Relaxed structures from a DFT study of these cases:
- an In vacancy with added H near the interface of amorphous Al2O3 on amorphous In3GaZn2O8
- an In vacancy near the interface of amorphous Al2O3 on amorphous In3GaZn2O8

They can include metastable forms and reference structures, such as a clean host or a free molecule. Learned potentials proposed many of the starting structures, and made any amorphous part.

A periodic cell (Al52Ga10HIn29O158Zn20, net moment 2 μB), relaxed in r2SCAN:
270
Lattice="11 0 0 0 11 0 0 0 26.1985" pbc="T T T"
O 7.531 9.485 0.225
O 0.326 10.064 0.192
In 8.222 3.537 0.4
O 5.53 7.158 0.619
In 2.542 3.753 0.659
Zn 6.981 0.259 0.845
Zn 3.596 0.357 0.785
O 9.199 5.204 1.011
Ga 5.711 5.268 1.064
In 3.454 7.47 1.111
In 9.389 9.12 1.061
O 5.95 3.2 1.161
O 1.303 7.734 1.152
O 3.833 5.231 1.427
In 0.076 6.026 1.421
Zn 0.031 2.416 1.638
O 9.158 2.261 1.709
O 3.256 9.689 1.737
O 3.265 2.053 1.924
Zn 1.319 9.727 1.958
O 1.008 3.985 2.276
O 5.841 0.157 2.418
O 9.423 7.509 2.385
O 8.816 10.565 2.512
O 0.843 0.783 2.567
Zn 8.432 5.761 2.719
In 5.296 2.152 2.824
O 6.499 5.637 2.777
O 3.899 7.288 3.176
Zn 4.086 5.229 3.435
Ga 10.272 0.093 3.507
Ga 2.305 1.547 3.485
Zn 8.835 2.767 3.524
O 0.544 6.518 3.605
O 0.2 9.443 3.613
In 4.241 9.476 3.585
O 7.13 2.019 3.965
O 9.406 4.536 4.031
Ga 10.177 7.743 4.091
In 7.225 10.735 4.125
O 4.692 3.578 4.239
O 6.129 8.953 4.181
O 3.575 0.424 4.27
In 0.616 4.45 4.333
Zn 2.279 7.145 4.318
O 10.057 1.557 4.566
In 6.367 6.919 4.575
O 2.605 5.304 4.826
O 1.748 2.591 4.905
O 8.512 7.138 4.973
O 2.857 8.787 5.209
Zn 1.091 9.54 5.385
O 8.893 10.197 5.442
In 6.302 2.951 5.657
O 6.81 5.077 5.83
O 10.816 8.095 5.892
O 6.361 0.5 5.999
Zn 4.327 0.517 6.053
In 8.941 5.038 6.074
In 3.15 3.895 6.172
O 4.982 6.982 6.167
O 0.085 4.879 6.342
In 9.185 1.049 6.401
Zn 1.131 1.638 6.557
O 4.527 2.382 6.629
O 8.128 2.976 6.739
In 8.854 8.438 6.753
O 1.032 10.706 6.878
Zn 0.362 6.602 7.114
In 3.783 8.319 7.117
Zn 5.76 5.696 7.363
O 10.537 2.081 7.556
O 2.137 2.842 7.747
O 9.297 6.473 7.674
O 4.265 10.345 7.652
O 7.112 8.76 7.785
O 1.725 7.812 7.93
O 4.17 4.728 8.044
In 6.425 10.772 8.007
O 8.428 0.457 8.327
Ga 0.915 9.517 8.254
In 4.074 2.607 8.698
In 8.055 2.542 8.806
O 6.066 1.803 8.938
O 10.169 9.211 8.876
In 0.427 3.147 9.069
O 6.453 5.9 9.235
O 4.291 7.973 9.207
Zn 8.528 5.655 9.25
In 6.497 8.026 9.645
O 9.37 3.942 9.687
O 1.839 9.756 9.856
In 3.999 10.136 9.932
In 4.473 5.446 10.045
Zn 2.289 7.641 9.964
In 9.371 0.017 10.149
O 3.355 1.186 10.053
O 6.122 10.07 10.127
O 10.857 1.456 10.37
O 1.891 3.853 10.369
Ga 10.171 8.072 10.389
O 8.521 7.226 10.474
Zn 1.536 0.549 10.644
O 4.685 3.438 10.693
O 0.537 6.94 10.676
O 8.045 1.62 10.864
Zn 6.039 1.864 10.934
O 3.181 6.468 11.25
Ga 3.06 2.799 11.522
O 9.957 9.55 11.577
In 9.347 2.891 11.828
In 1.47 5.361 11.884
O 6.241 7.279 11.866
O 3.749 9.829 12.034
Zn 8.227 6.317 12.179
O 2.102 1.392 12.296
O 10.863 4.064 12.439
O 8.014 4.504 12.575
O 5.44 1.335 12.67
O 6.019 8.235 12.748
O 2.916 4.069 12.864
Zn 5.339 10.423 12.859
H 3.687 7.033 13.188
O 10.061 1.382 13.308
Ga 9.991 9.051 13.348
O 8.717 7.676 13.471
Ga 0.889 1.429 13.617
In 2.492 9.411 13.556
O 0.651 8.355 13.766
O 3.457 7.543 13.979
O 0.965 5.651 14.089
Ga 5.94 2.152 14.194
Al 0.005 4.214 14.172
O 5.755 3.984 14.273
Al 7.617 4.245 14.28
Zn 3.898 4.516 14.327
O 7.75 2.444 14.494
O 1.353 10.908 14.533
O 6.29 10.257 14.572
In 7.166 8.351 14.665
O 0.933 2.855 14.771
O 9.432 9.935 14.88
O 9.468 4.51 15.015
Al 0.763 7.088 14.996
In 9.185 1.085 15.216
O 7.341 5.762 15.345
O 3.085 9.333 15.666
O 5.25 1.526 15.848
O 4.06 5.743 15.888
O 10.211 7.248 15.891
Al 3.662 7.607 15.869
Al 9.017 5.939 16.009
O 5.622 7.638 15.961
O 1.95 6.88 16.249
Al 1.851 10.484 16.223
Al 6.123 10.988 16.184
O 3.018 3.497 16.301
Al 5.788 5.804 16.377
Al 9.774 8.958 16.359
Al 1.251 2.618 16.535
O 7.783 0.375 16.72
O 10.402 2.027 16.722
Al 2.383 5.165 16.688
O 8.082 8.454 16.666
O 2.08 1.1 16.853
Al 4.548 2.815 16.927
O 0.32 9.696 16.928
O 0.643 4.305 17.038
O 5.757 4.131 17.187
Al 9.781 3.535 17.427
O 5.499 9.822 17.358
Al 6.523 8.242 17.514
O 8.889 5.113 17.554
O 8.04 2.84 17.836
O 3.88 7.735 17.87
O 6.615 6.368 17.965
Al 7.257 4.408 18.131
O 2.61 10.229 18.202
Al 7.893 1.169 18.308
O 4.228 1.984 18.425
O 2.555 5.287 18.445
Al 4.107 9.392 18.353
Al 2.551 1.101 18.696
Al 0.855 9.607 18.665
O 1.433 2.556 18.76
Al 2.715 6.949 18.944
Al 1.109 4.361 19.081
O 6.466 0.569 19.167
O 10.201 3.47 19.201
O 1.329 7.985 19.155
O 10.149 9.082 19.244
O 9.324 0.841 19.319
O 6.799 8.527 19.256
O 0.029 5.743 19.434
O 0.801 0.197 19.54
Al 10.884 1.822 19.514
Al 7.196 6.79 19.699
O 7.487 4.734 19.876
Al 10.657 7.43 19.897
Al 5.076 1.536 19.963
Al 9.425 5.031 19.956
O 8.912 6.805 20.019
O 4.519 9.366 20.142
Al 6.363 9.989 20.306
Al 9.46 10.33 20.253
O 3.344 0.886 20.389
O 3.414 6.781 20.551
O 1.819 4.303 20.891
O 5.909 6.391 20.872
O 5.893 2.838 20.959
O 7.959 10.205 21.074
O 0.428 1.898 21.252
Al 6.102 4.638 21.331
Al 4.805 7.768 21.31
O 5.551 0.372 21.387
Al 0.941 0.188 21.459
O 2.063 9.824 21.534
Al 3.777 10.492 21.485
O 9.816 4.639 21.634
Al 2.916 5.496 21.641
O 0.128 7.432 21.613
O 10.4 10.396 21.722
O 6.147 8.793 21.97
Al 1.34 3.094 22.087
O 4.333 4.573 22.202
Al 6.478 1.687 22.313
Al 1.675 8.158 22.389
Al 0.079 5.763 22.531
O 3.595 8.275 22.584
O 8.14 2.294 22.691
Al 7.526 9.584 22.67
O 7.151 4.858 22.831
O 1.857 6.301 22.8
O 2.733 2.412 23
Al 8.788 4.098 22.977
O 0.608 4.044 23.334
O 3.955 10.916 23.295
O 0.992 0.416 23.42
Al 10.423 10.003 23.428
Al 4.105 3.405 23.521
O 8.949 8.904 23.474
O 6.992 0.089 23.57
O 5.553 2.397 23.687
O 9.775 5.891 23.763
Al 2.623 0.859 23.882
O 0.715 8.805 23.852
O 4.957 6.427 24.062
Al 6.505 5.759 24.239
Al 4.099 7.897 24.217
Al 8.514 1.514 24.269
Al 9.198 7.38 24.423
Al 5.378 10.797 24.367
O 9.805 0.328 24.558
O 9.309 3.36 24.6
O 7.502 7.116 24.842
O 5.338 9.089 24.818
Al 0.04 3.84 24.97
O 3.966 3.392 25.301
O 2.771 8.036 25.345
Al 0.502 0.604 25.367
O 2.319 0.619 25.558
Al 5.645 2.584 25.603
O 6.545 4.602 25.576
Al 0.979 8.402 25.622
O 7.427 1.791 25.659
O 5.149 0.771 25.83
O 10.224 7.767 25.792
Al 6.503 8.214 25.837
O 0.417 2.324 25.867
O 0.981 4.952 25.965

A periodic cell (Al52Ga10HIn29O158Zn20, net moment 2 μB), relaxed in r2SCAN:
270
Lattice="11 0 0 0 11 0 0 0 26.1985" pbc="T T T"
O 7.527 9.483 0.238
O 0.322 10.072 0.199
In 8.234 3.522 0.4
In 2.546 3.757 0.638
O 5.541 7.163 0.619
Zn 6.92 0.237 0.836
Zn 3.576 0.363 0.769
O 9.21 5.199 1
Ga 5.721 5.272 1.045
In 3.462 7.465 1.092
In 9.375 9.109 1.087
O 5.961 3.188 1.159
O 1.302 7.732 1.157
O 3.844 5.226 1.413
In 0.078 6.028 1.414
Zn 0.035 2.459 1.621
O 9.168 2.263 1.74
O 3.251 9.688 1.719
O 3.279 2.051 1.924
Zn 1.317 9.714 1.956
O 1.022 4.019 2.266
O 9.384 7.513 2.436
O 5.824 0.122 2.451
O 0.847 0.82 2.549
O 8.816 10.538 2.57
Zn 8.445 5.729 2.711
In 5.316 2.141 2.823
O 6.508 5.623 2.758
O 3.919 7.28 3.154
Zn 4.11 5.208 3.415
Ga 10.306 0.131 3.467
Ga 2.324 1.542 3.483
In 4.27 9.482 3.549
Zn 8.835 2.739 3.567
O 0.513 6.535 3.623
O 0.205 9.466 3.622
O 7.134 1.962 3.987
O 9.414 4.519 4.023
Ga 10.137 7.764 4.146
O 4.691 3.553 4.245
Zn 2.264 7.149 4.231
O 6.123 8.921 4.223
In 7.239 10.696 4.182
O 3.525 0.374 4.296
In 0.624 4.459 4.324
O 10.029 1.5 4.622
In 6.401 6.882 4.564
O 2.629 5.329 4.815
O 1.76 2.604 4.888
O 8.502 7.138 5.067
O 2.898 8.728 5.186
Zn 1.137 9.524 5.365
O 8.78 10.151 5.636
In 6.293 2.834 5.698
O 6.823 4.978 5.707
O 10.8 8.152 5.917
O 6.296 0.461 6.036
Zn 4.269 0.426 6.098
In 3.192 3.917 6.146
In 8.931 5.018 6.073
O 0.074 4.857 6.322
O 5.179 6.952 6.309
In 9.162 1.04 6.486
Zn 1.2 1.659 6.539
O 4.447 2.316 6.612
O 8.158 2.955 6.767
O 1.261 10.715 6.841
In 8.8 8.421 6.932
Zn 0.35 6.609 7.03
In 3.799 8.219 7.065
Zn 5.877 5.496 7.336
O 10.654 1.894 7.598
O 2.08 2.984 7.732
O 9.366 6.457 7.689
O 4.29 10.176 7.666
O 1.753 7.833 7.865
O 4.247 4.703 8.08
In 6.422 10.723 8.057
Ga 0.94 9.584 8.221
O 7.222 8.759 8.293
O 8.351 0.583 8.389
In 3.995 2.597 8.691
O 10.2 9.233 8.837
O 5.946 1.762 8.901
In 7.802 2.771 8.878
O 6.874 4.828 8.913
In 0.354 3.132 9.087
Zn 8.642 5.654 9.293
O 4.497 7.966 9.325
O 9.444 3.895 9.748
O 3.154 1.081 9.807
Zn 1.989 7.574 9.824
O 1.769 9.678 9.899
In 3.885 10.142 9.931
In 5.079 5.207 10.142
O 3.743 6.957 10.121
In 9.318 0.102 10.15
O 5.961 10.361 10.223
O 1.721 4.025 10.388
Ga 10.117 8.147 10.386
In 6.614 8.292 10.372
O 10.833 1.462 10.455
O 8.577 7.188 10.508
Zn 1.518 0.617 10.693
O 4.576 3.278 10.719
O 0.486 6.984 10.792
Zn 5.947 1.493 10.883
O 7.959 1.653 10.876
O 6.149 6.452 11.338
Ga 2.926 3.115 11.567
O 9.898 9.579 11.579
In 9.273 2.858 11.89
In 1.115 5.378 11.959
O 3.786 9.752 12.046
Zn 7.91 6.316 12.214
O 2.135 1.627 12.289
O 6.615 8.835 12.497
O 10.875 3.85 12.589
O 3.006 4.678 12.585
O 5.353 1.257 12.691
O 8.132 4.491 12.722
Zn 5.506 10.353 12.794
H 4.412 7.589 13.287
Ga 9.954 8.977 13.331
O 10.056 1.363 13.368
In 2.514 9.341 13.542
Ga 0.896 1.471 13.617
O 8.771 7.528 13.554
O 0.659 8.332 13.76
O 3.675 7.376 13.882
Zn 4.111 5.108 14.012
O 0.73 5.661 14.078
Ga 5.84 2.128 14.187
O 5.691 3.986 14.176
Al 10.932 4.14 14.323
Al 7.54 4.189 14.341
O 1.419 10.917 14.447
O 7.665 2.401 14.523
In 7.165 8.512 14.536
O 6.252 10.377 14.676
O 1.004 2.856 14.816
O 9.41 9.903 14.851
Al 0.693 7.083 15.019
In 9.152 1.073 15.248
O 9.468 4.384 15.306
O 7.321 5.673 15.406
O 3.074 9.296 15.606
O 5.234 1.587 15.898
O 4.101 5.749 15.904
Al 3.717 7.615 15.873
O 5.655 7.669 15.915
O 10.21 7.243 15.972
Al 8.96 5.978 16.086
O 2.002 6.854 16.118
Al 1.856 10.487 16.158
Al 6.108 0.063 16.265
O 2.99 3.494 16.399
Al 5.802 5.833 16.427
Al 9.757 8.965 16.357
Al 1.292 2.623 16.596
O 8.08 8.44 16.625
O 10.415 2.019 16.735
Al 2.426 5.16 16.664
O 7.799 0.369 16.773
O 2.092 1.072 16.834
O 0.328 9.705 16.876
Al 4.53 2.862 16.956
O 0.639 4.341 17.017
O 5.743 4.163 17.241
Al 9.781 3.603 17.303
O 5.484 9.843 17.382
Al 6.538 8.285 17.482
O 8.876 5.184 17.666
O 8.045 2.87 17.792
O 3.866 7.745 17.846
O 6.596 6.427 17.978
Al 7.254 4.409 18.156
O 2.618 10.219 18.19
Al 7.907 1.217 18.324
O 4.221 1.985 18.439
O 2.538 5.325 18.422
Al 4.109 9.391 18.37
Al 0.855 9.626 18.619
Al 2.552 1.091 18.677
O 1.441 2.568 18.701
Al 2.704 6.969 18.94
Al 1.083 4.386 19.031
O 10.216 3.503 19.136
O 1.319 8.008 19.127
O 6.471 0.611 19.172
O 6.811 8.573 19.241
O 10.141 9.112 19.204
O 9.323 0.876 19.334
O 0.035 5.779 19.429
O 0.806 0.216 19.495
Al 10.88 1.853 19.454
Al 7.19 6.838 19.694
O 7.464 4.743 19.892
Al 9.419 5.057 19.888
Al 10.647 7.46 19.879
Al 5.062 1.554 19.967
O 8.903 6.835 20.013
O 4.521 9.371 20.15
Al 9.458 10.35 20.235
Al 6.368 10.017 20.297
O 3.325 0.889 20.394
O 3.412 6.803 20.541
O 1.822 4.311 20.857
O 5.91 6.421 20.873
O 5.878 2.853 20.965
O 7.961 10.227 21.072
O 0.437 1.911 21.204
Al 6.108 4.66 21.317
Al 4.804 7.786 21.311
Al 0.949 0.203 21.408
O 5.544 0.384 21.386
O 2.06 9.83 21.526
Al 3.772 10.5 21.484
O 9.799 4.663 21.591
Al 2.909 5.504 21.615
O 0.12 7.464 21.596
O 10.412 10.406 21.694
O 6.147 8.81 21.976
Al 1.338 3.106 22.053
O 4.33 4.596 22.198
Al 6.474 1.701 22.303
Al 1.668 8.167 22.377
Al 0.064 5.777 22.486
O 3.591 8.28 22.587
O 8.139 2.298 22.677
Al 7.533 9.597 22.664
O 7.149 4.864 22.827
O 1.843 6.306 22.771
Al 8.789 4.102 22.944
O 2.727 2.429 22.988
O 0.588 4.045 23.299
O 3.946 10.926 23.295
O 0.98 0.427 23.404
Al 10.439 10.028 23.404
Al 4.106 3.416 23.507
O 8.96 8.924 23.468
O 6.992 0.098 23.569
O 5.551 2.401 23.686
O 9.787 5.909 23.746
Al 2.608 0.874 23.864
O 0.712 8.813 23.851
O 4.963 6.434 24.085
Al 6.514 5.763 24.235
Al 4.097 7.902 24.215
Al 8.508 1.518 24.257
Al 9.21 7.396 24.411
Al 5.374 10.803 24.355
O 9.803 0.338 24.549
O 9.3 3.374 24.585
O 7.512 7.124 24.832
O 5.333 9.098 24.82
Al 0.034 3.856 24.942
O 3.971 3.395 25.292
O 2.765 8.036 25.343
Al 0.489 0.616 25.363
O 2.308 0.639 25.544
Al 5.65 2.587 25.596
O 6.553 4.604 25.577
Al 0.97 8.411 25.619
O 7.43 1.789 25.658
O 5.153 0.767 25.834
O 10.218 7.77 25.805
Al 6.505 8.215 25.824
O 0.403 2.34 25.856
O 0.984 4.956 25.948

A periodic cell (Al52Ga10HIn29O158Zn20, charge -1, net moment 1 μB), relaxed in r2SCAN:
270
Lattice="11 0 0 0 11 0 0 0 26.1985" pbc="T T T"
O 7.527 9.478 0.246
O 0.321 10.072 0.208
In 8.234 3.523 0.387
O 5.534 7.163 0.63
In 2.536 3.758 0.656
Zn 6.931 0.24 0.84
Zn 3.572 0.356 0.778
O 9.192 5.197 1.026
Ga 5.715 5.27 1.063
In 3.457 7.468 1.116
In 9.384 9.125 1.091
O 5.942 3.192 1.158
O 1.304 7.735 1.16
O 3.835 5.231 1.427
In 0.065 6.033 1.422
Zn 0.033 2.414 1.639
O 9.16 2.261 1.718
O 3.252 9.693 1.748
O 3.263 2.048 1.919
Zn 1.316 9.738 1.968
O 1.012 3.986 2.277
O 5.834 0.125 2.442
O 9.422 7.504 2.407
O 0.846 0.8 2.592
O 8.829 10.549 2.566
Zn 8.429 5.743 2.74
In 5.303 2.132 2.814
O 6.495 5.648 2.773
O 3.92 7.287 3.175
Zn 4.119 5.214 3.439
Ga 10.287 0.101 3.549
Ga 2.321 1.563 3.496
Zn 8.849 2.765 3.541
O 0.552 6.522 3.607
O 0.218 9.453 3.624
In 4.262 9.487 3.585
O 7.141 1.999 3.943
O 9.416 4.537 4.041
Ga 10.176 7.745 4.114
O 4.699 3.548 4.214
O 6.131 8.957 4.236
In 7.244 10.738 4.175
O 3.578 0.427 4.283
In 0.628 4.453 4.333
Zn 2.289 7.14 4.297
O 10.038 1.554 4.603
In 6.389 6.917 4.609
O 2.637 5.307 4.826
O 1.765 2.608 4.909
O 8.518 7.16 5.008
O 2.895 8.76 5.205
Zn 1.134 9.527 5.395
O 8.885 10.225 5.529
In 6.313 2.925 5.641
O 6.829 5.043 5.711
O 10.825 8.125 5.879
O 6.37 0.546 6.02
Zn 4.329 0.544 6.075
In 8.943 5.041 6.103
In 3.137 3.939 6.23
O 5.051 6.919 6.243
O 0.105 4.9 6.317
In 9.177 1.092 6.487
Zn 1.166 1.649 6.56
O 4.524 2.427 6.641
O 8.136 2.994 6.742
In 8.877 8.464 6.827
O 1.103 10.718 6.865
Zn 0.375 6.624 7.095
In 3.827 8.296 7.114
Zn 5.813 5.541 7.364
O 10.596 2.106 7.527
O 4.304 10.312 7.59
O 9.393 6.504 7.664
O 2.135 2.871 7.772
O 7.103 8.744 7.84
O 1.715 7.85 7.889
In 6.428 10.785 8.046
O 4.137 4.77 8.087
Ga 0.888 9.565 8.257
O 8.37 0.595 8.391
In 4.026 2.576 8.739
O 7.037 4.883 8.727
O 10.122 9.266 8.81
In 7.847 2.802 8.858
O 5.988 1.777 8.974
In 0.419 3.108 9.128
O 4.294 7.986 9.177
Zn 8.767 5.692 9.317
O 9.489 3.914 9.746
In 6.443 8.042 9.724
O 3.335 1.017 9.913
Zn 2.071 7.653 9.898
O 1.781 9.702 9.882
In 3.983 10.044 9.936
In 4.197 5.419 10.118
O 6.114 10.084 10.143
In 9.301 0.16 10.196
O 10.92 1.399 10.351
O 1.857 3.966 10.382
O 8.408 7.312 10.401
Ga 10.034 8.171 10.373
O 6.138 6.084 10.464
O 0.313 6.928 10.595
Zn 1.601 0.546 10.665
O 4.54 3.391 10.709
O 7.972 1.755 10.884
Zn 5.939 1.83 10.957
O 2.943 6.601 11.196
O 9.88 9.629 11.559
Ga 2.96 2.999 11.662
In 9.244 3.041 11.868
In 1.309 5.482 11.935
Zn 7.648 6.47 12.092
O 3.781 9.788 12.061
O 2.1 1.515 12.275
O 10.892 4.003 12.48
O 8.014 4.655 12.599
O 5.333 1.432 12.71
O 6.128 7.743 12.676
H 5.182 7.532 12.815
O 2.907 4.327 12.893
Zn 5.229 10.535 12.967
O 10.01 1.447 13.287
Ga 9.948 9.042 13.333
O 8.684 7.697 13.43
In 2.568 9.099 13.539
Ga 0.855 1.399 13.586
O 0.617 8.292 13.748
Zn 4.037 5.377 13.945
O 0.859 5.652 14.126
O 3.624 7.326 14.051
Ga 5.791 2.368 14.185
O 5.689 4.208 14.211
Al 10.982 4.171 14.221
Al 7.577 4.34 14.271
O 1.396 10.83 14.364
O 7.639 2.536 14.458
In 7.032 8.298 14.541
O 6.243 10.256 14.559
O 0.918 2.803 14.784
O 9.471 10.01 14.846
Al 0.702 7.075 15.046
O 9.449 4.477 15.087
In 9.101 1.152 15.174
O 7.338 5.785 15.402
O 3.038 9.293 15.664
O 5.199 1.585 15.81
O 10.161 7.27 15.921
Al 3.644 7.575 15.899
O 4.04 5.721 16.025
Al 9.004 5.94 16.046
O 5.604 7.633 15.992
Al 6.073 0.031 16.144
Al 1.775 10.467 16.074
O 1.91 6.851 16.272
Al 9.718 8.999 16.307
O 2.928 3.447 16.43
Al 5.766 5.796 16.414
Al 1.238 2.593 16.555
O 8.034 8.528 16.604
O 7.724 0.43 16.685
O 10.353 2.009 16.719
Al 2.402 5.136 16.69
O 2.014 1.026 16.823
Al 4.499 2.838 16.928
O 0.301 9.686 16.886
O 0.581 4.284 17.062
O 5.748 4.114 17.214
O 5.467 9.863 17.343
Al 9.774 3.546 17.407
Al 6.517 8.281 17.476
O 8.883 5.13 17.608
O 8.032 2.855 17.845
O 3.856 7.748 17.892
O 6.611 6.372 17.985
Al 7.245 4.413 18.145
Al 7.873 1.182 18.287
O 2.6 10.226 18.276
O 4.213 1.94 18.407
Al 4.096 9.402 18.352
O 2.511 5.284 18.461
Al 0.841 9.602 18.621
Al 2.536 1.07 18.663
O 1.407 2.519 18.742
Al 2.68 6.949 18.933
Al 1.067 4.348 19.053
O 6.461 0.58 19.18
O 10.19 3.465 19.208
O 1.296 7.984 19.152
O 6.785 8.552 19.234
O 10.123 9.077 19.223
O 9.291 0.841 19.312
O 0.745 0.171 19.544
Al 10.858 1.811 19.497
O 0.008 5.741 19.459
Al 7.177 6.819 19.686
O 7.465 4.724 19.898
Al 9.401 5.032 19.946
Al 10.636 7.435 19.891
Al 5.051 1.537 19.95
O 8.887 6.811 20.034
O 4.521 9.375 20.156
Al 9.456 10.328 20.235
Al 6.359 10.004 20.293
O 3.319 0.898 20.401
O 3.39 6.791 20.547
O 1.806 4.285 20.883
O 5.896 6.408 20.871
O 5.858 2.848 20.954
O 7.954 10.198 21.072
O 0.412 1.883 21.248
Al 6.096 4.653 21.315
Al 4.785 7.78 21.299
Al 0.925 0.173 21.426
O 5.541 0.381 21.396
Al 3.765 10.504 21.477
O 9.785 4.643 21.64
Al 2.895 5.489 21.619
O 0.111 7.44 21.614
O 2.058 9.824 21.554
O 10.385 10.386 21.72
O 6.134 8.792 21.988
Al 1.327 3.082 22.075
O 4.318 4.584 22.207
Al 6.449 1.709 22.29
Al 1.665 8.146 22.385
Al 0.061 5.76 22.518
O 3.584 8.255 22.595
O 8.117 2.277 22.688
Al 7.527 9.572 22.663
O 7.136 4.848 22.834
O 1.84 6.289 22.789
O 2.719 2.404 23.004
Al 8.764 4.063 22.966
O 0.594 4.03 23.324
O 3.945 10.909 23.299
O 0.965 0.405 23.436
Al 10.426 10.002 23.424
Al 4.089 3.405 23.515
O 8.947 8.902 23.482
O 7.003 0.08 23.59
O 5.539 2.392 23.689
O 9.803 5.902 23.787
Al 2.603 0.847 23.875
O 0.707 8.794 23.863
O 4.954 6.419 24.106
Al 6.507 5.755 24.243
Al 4.095 7.891 24.222
Al 8.453 1.446 24.254
Al 9.207 7.385 24.432
Al 5.371 10.791 24.361
O 9.783 0.314 24.567
O 9.289 3.365 24.597
O 7.506 7.112 24.847
O 5.335 9.087 24.826
Al 0.02 3.848 24.958
O 3.959 3.392 25.3
Al 0.482 0.61 25.362
O 2.771 8.041 25.357
O 2.304 0.625 25.556
Al 5.635 2.583 25.604
O 6.551 4.6 25.585
Al 0.974 8.407 25.631
O 7.412 1.779 25.666
O 5.141 0.76 25.834
O 10.215 7.776 25.818
Al 6.504 8.209 25.837
O 0.4 2.33 25.866
O 0.97 4.951 25.967
